Relaxed surfaces of V2CP (P63/mmc)

Miller indices refer to the conventional cell with roughly a = 3.1 Å, c = 10.8 Å. A slab's termination, or an adsorbate's site, needn't be the most stable one. Unless it was free, the lattice is the bulk crystal's, which may come from another functional.

A (10-12) slab (8 C, 8 P and 16 V atoms), relaxed in RPBE:
32
Lattice="3.0883 0 0 0 12.1914 0 0 0 24.3138" pbc="T T F"
V 0 3.036 7.537
P 0 0.781 7.854
C 1.544 3.718 8.513
V 1.544 11.129 8.452
C 0 9.812 8.576
P 0 6.635 8.826
V 1.544 8.481 9.03
V 1.544 1.938 9.682
V 0 4.295 9.821
P 1.544 11.907 10.586
V 0 10.058 10.74
C 0 2.532 10.941
C 1.544 8.667 10.994
P 1.544 5.424 11.274
V 0 7.306 11.258
V 0 0.826 12.124
V 1.544 3.151 12.19
P 0 10.745 13.039
V 1.544 8.862 13.055
C 0 7.501 13.32
C 1.544 1.445 13.373
V 1.544 6.11 13.574
P 0 4.261 13.728
V 1.544 11.874 14.493
V 0 2.039 14.631
V 0 7.687 15.284
P 1.544 9.533 15.488
C 1.544 6.357 15.738
C 0 0.259 15.801
V 0 5.039 15.862
P 1.544 3.196 16.459
V 1.544 0.941 16.777

A (10-12) slab with O added as an adsorbate (16 C, 1 O, 16 P and 32 V atoms), relaxed in RPBE with the first 42 atoms held:
65
Lattice="6.1767 0 0 0 12.1914 0 0 0 24.3138" pbc="T T F"
V 0 3.036 6.287
V 3.088 3.036 6.287
P 0 0.781 6.604
P 3.088 0.781 6.604
V 1.544 11.129 7.202
V 4.633 11.129 7.202
C 1.544 3.718 7.263
C 4.633 3.718 7.263
C 0 9.812 7.326
C 3.088 9.812 7.326
P 0 6.635 7.576
P 3.088 6.635 7.576
V 1.544 8.481 7.78
V 4.633 8.481 7.78
V 1.544 1.938 8.432
V 4.633 1.938 8.432
V 0 4.295 8.571
V 3.088 4.295 8.571
P 1.544 11.907 9.336
P 4.633 11.907 9.336
V 0 10.058 9.49
V 3.088 10.058 9.49
C 0 2.532 9.691
C 3.088 2.532 9.691
C 1.544 8.667 9.744
C 4.633 8.667 9.744
P 1.544 5.424 10.024
P 4.633 5.424 10.024
V 0 7.306 10.008
V 3.088 7.306 10.008
V 0 0.826 10.874
V 3.088 0.826 10.874
V 1.544 3.151 10.94
V 4.633 3.151 10.94
V 1.544 8.862 11.805
V 4.633 8.862 11.805
P 0 10.745 11.789
P 3.088 10.745 11.789
C 1.544 1.445 12.123
C 4.633 1.445 12.123
C 0 7.501 12.07
C 3.088 7.501 12.07
V 1.546 6.114 12.322
V 4.631 6.114 12.322
P 0 4.277 12.455
P 3.088 4.261 12.464
V 1.591 11.879 13.264
V 4.586 11.879 13.263
V 0 2.061 13.358
V 3.088 2.051 13.387
V 0 7.682 14.038
V 3.088 7.678 14.035
P 1.553 9.529 14.23
P 4.624 9.529 14.23
C 0 0.268 14.387
C 1.545 6.347 14.489
C 4.632 6.347 14.489
V 0 5.03 14.593
V 3.088 5.032 14.603
C 3.088 0.291 14.659
P 1.539 3.165 15.132
P 4.637 3.165 15.132
V 1.339 0.93 15.633
V 4.837 0.93 15.632
O 0 0.785 16.903
